Relaxed structures: VRh

Films of VRh with (001) faces were cut to different thicknesses. Each has the bulk's composition, and bare surfaces. Indices refer to the conventional cell of the ordered crystal (P2/m). The in-plane lattice was held at the bulk's, and all atoms relaxed.

VRh (P2/m), relaxed in PBEsol (GPAW):
{"group": "P2/m", "cell": {"a": 4.48, "b": 2.739, "c": 6.527, "beta": 95.68}, "sites": [["Rh", "1e", 0.5, 0.5, 0], ["Rh", "2n", 0.219, 0.5, 0.3529], ["V", "1a", 0, 0, 0], ["V", "2m", 0.2779, 0, 0.6891]]}

The (001) surface of VRh (P2/m), 6.5 Å film, relaxed in r2SCAN (VASP):
6
Lattice="4.4876 0 0 0 2.7581 0 0 0 17.5837" pbc="T T F"
V 0.929 0 6.743
Rh 3.216 1.379 6.657
V 3.841 0 8.792
Rh 1.597 1.379 8.792
V 2.265 0 10.841
Rh 4.466 1.379 10.927

The (001) surface of VRh (P2/m), 6.5 Å film, relaxed in PBEsol (GPAW):
6
Lattice="4.4804 0 0 0 2.739 0 0 0 17.5837" pbc="T T F"
V 0.922 0 6.743
Rh 3.206 1.37 6.668
V 3.835 0 8.792
Rh 1.594 1.37 8.792
V 2.267 0 10.841
Rh 4.463 1.37 10.916

The (001) surface of VRh (P2/m), 13.0 Å film, relaxed in r2SCAN (VASP):
12
Lattice="4.4876 0 0 0 2.7581 0 0 0 24.0787" pbc="T T F"
Rh 3.181 1.379 6.629
V 0.885 0 6.752
V 3.842 0 8.753
Rh 1.563 1.379 8.771
V 2.375 0 10.815
Rh 0.094 1.379 11.084
Rh 2.454 1.379 12.995
V 0.172 0 13.264
V 3.192 0 15.325
Rh 0.985 1.379 15.308
V 1.663 0 17.327
Rh 3.854 1.379 17.45

The (001) surface of VRh (P2/m), 13.0 Å film, relaxed in PBEsol (GPAW):
12
Lattice="4.4804 0 0 0 2.739 0 0 0 24.0787" pbc="T T F"
Rh 3.17 1.37 6.655
V 0.881 0 6.757
V 3.831 0 8.768
Rh 1.554 1.37 8.78
V 2.367 0 10.819
Rh 0.09 1.37 11.081
Rh 2.453 1.37 12.998
V 0.177 0 13.259
V 3.192 0 15.311
Rh 0.989 1.37 15.298
V 1.662 0 17.322
Rh 3.853 1.37 17.424

The (001) surface of VRh (P2/m), 19.5 Å film, relaxed in r2SCAN (VASP):
18
Lattice="4.4876 0 0 0 2.7581 0 0 0 30.5738" pbc="T T F"
Rh 3.182 1.379 6.616
V 0.883 0 6.735
V 3.842 0 8.739
Rh 1.561 1.379 8.754
V 2.373 0 10.798
Rh 0.088 1.379 11.067
Rh 2.434 1.379 12.976
V 0.154 0 13.259
V 3.194 0 15.287
Rh 0.95 1.379 15.287
V 1.747 0 17.314
Rh 3.954 1.379 17.598
Rh 1.813 1.379 19.507
V 4.015 0 19.776
V 2.546 0 21.835
Rh 0.34 1.379 21.82
V 1.018 0 23.839
Rh 3.206 1.379 23.958

The (001) surface of VRh (P2/m), 19.5 Å film, relaxed in PBEsol (GPAW):
18
Lattice="4.4804 0 0 0 2.739 0 0 0 30.5738" pbc="T T F"
Rh 3.182 1.37 6.656
V 0.889 0 6.751
V 3.843 0 8.769
Rh 1.564 1.37 8.775
V 2.375 0 10.815
Rh 0.095 1.37 11.077
Rh 2.431 1.37 12.993
V 0.155 0 13.264
V 3.189 0 15.287
Rh 0.949 1.37 15.287
V 1.742 0 17.309
Rh 3.946 1.37 17.581
Rh 1.802 1.37 19.496
V 4.003 0 19.759
V 2.535 0 21.805
Rh 0.334 1.37 21.799
V 1.008 0 23.822
Rh 3.196 1.37 23.918
